Relaxed point defects in SrIr2Si2 (I4/mmm)

Each is one defect in a periodic cell, named by the atoms that it adds and removes. Nearby atoms may have rearranged, and its site needn't be the most stable one. Unless it was free, the lattice is the bulk crystal's, which may come from another functional.

One Sr vacancy (Ir24Si24Sr11), relaxed in r2SCAN:
59
Lattice="0 0 10.4557 -2.0646 -10.3232 -5.2278 4.1293 -28.905 0" pbc="T T T"
Si -0.013 -20.648 -3.804
Ir 2.064 -37.172 -2.626
Ir 2.063 -33.027 -2.602
Ir 2.073 -28.905 -2.602
Ir -0.01 -22.711 -2.592
Ir -0.008 -18.58 -2.602
Ir 0 -14.442 -2.636
Si 2.063 -35.112 -1.424
Si 2.092 -30.943 -1.365
Si 2.096 -26.871 -1.357
Si 2.069 -22.707 -1.403
Sr -0.002 -20.639 0
Sr 0.002 -16.515 0
Sr 0.003 -12.391 0
Sr -0.002 -8.26 0
Sr -0.007 -4.128 0
Si 2.063 -35.112 1.424
Si 2.092 -30.943 1.365
Si 2.096 -26.871 1.357
Si 2.069 -22.707 1.403
Si 2.077 -18.581 1.424
Si 2.065 -14.453 1.429
Ir 2.064 -37.172 2.626
Ir 2.063 -33.027 2.602
Ir 2.073 -28.905 2.602
Ir 2.065 -24.786 2.592
Ir -0.01 -22.711 2.592
Ir 2.072 -20.649 2.626
Ir -0.008 -18.58 2.602
Ir 2.075 -16.517 2.636
Ir 0 -14.442 2.636
Ir -0.009 -10.324 2.626
Ir 0.002 -6.202 2.626
Ir 0.001 -2.056 2.602
Si -0.013 -20.648 3.804
Si -0.004 -16.521 3.825
Si 0.001 -4.117 3.804
Si 0 0 3.807
Si -0.031 -12.357 3.871
Si -0.027 -8.286 3.863
Sr 2.072 -35.101 5.228
Sr 2.066 -30.968 5.228
Sr 2.062 -26.837 5.228
Sr 2.063 -22.713 5.228
Sr 2.066 -18.589 5.228
Sr 2.065 -14.453 5.228
Si -0.004 -16.521 6.631
Si -0.031 -12.357 6.585
Si -0.027 -8.286 6.593
Si 0 0 6.648
Si 0.001 -4.117 6.652
Ir 2.072 -20.649 7.83
Ir 2.075 -16.517 7.82
Ir -0.009 -10.324 7.83
Ir 0.002 -6.202 7.83
Ir 2.065 -24.786 7.863
Ir 0.001 -2.056 7.853
Si 2.077 -18.581 9.031
Si 2.065 -14.453 9.027
